Computed properties of ScAlGa (Cmcm)

ScAlGa was derived from ScAlSi (Cmcm; itself a constructed crystal) by replacing Si by Ga.

r2SCAN: meta-GGA DFT (our DFT code), gave the structure
HSE06: hybrid DFT (our DFT code), relaxed for itself

Computing times, on virtual CPUs of a shared AMD EPYC server
Method | k-points | One run
r2SCAN (our DFT code) | 10×10×6 | 46 s on 1 CPU
r2SCAN-L (VASP) | 10×10×6 | not given
rSCAN (VASP) | 10×10×6 | not given
HSE06 (our DFT code) | 8×8×5 | 40 s on 4 CPUs
One run is the wall time to compute the 6-atom cell from scratch, at fixed geometry with those k-points, plus any analysis of its bands, orbitals and charges, which differs between methods.

The plasma energy is the unscreened one, from the bands' slopes on the Fermi surface, which was sampled on a fine grid of its own, and not on the k-mesh. It is not the plasmon's energy, which is shifted by transitions between bands. Among metals that have been measured, Drude fits to optical data mostly come within 10% of such values for simple and noble metals. They are up to about 40% lower for transition metals and their compounds, and lower still for strongly correlated ones. The mean over directions is a root mean square. The resistivity is only the part that phonons cause in a perfect, ordered crystal, by the Boltzmann equation with harmonic phonons and no thermal expansion. In tests, half of 74 compounds measured 1.1 to 2 times r2SCAN's value, or 1.2 to 2.1 times PBEsol's, in part from their defects. A quarter measured more, carbides often several times as much, and a few about a third less than was computed. The mean over directions is the inverse of the mean conductivity, and is near a polycrystal's value. HSE06 tends to make a metal's bands too wide and its moments too large, so a GGA is often nearer to measurement.

The crystal is orthorhombic, Cmcm (No. 63), with a = 3.943 Å, b = 9.924 Å, c = 5.557 Å. Its sites are Al 4a (0, 0, 0); Ga 4c (0, 0.392, 1/4); Sc 4c (0, 0.695, 1/4).

Property | Method and value
Formation energy (eV/atom) | r2SCAN gives −0.565, HSE06 gives −0.551
Volume per atom (Å³) | r2SCAN gives 18.12, HSE06 gives 18.31
Resistivity from phonons at 300 K (mean over directions), in μΩ cm | r2SCAN gives 23.3
Drude plasma energy (mean over directions), in eV | r2SCAN gives 4.31

It has no band gap in r2SCAN, and the states at the Fermi level are mainly Sc d and Ga p. It has none in HSE06 either.

At 0 K, r2SCAN finds no imaginary vibration in a supercell of 192 atoms.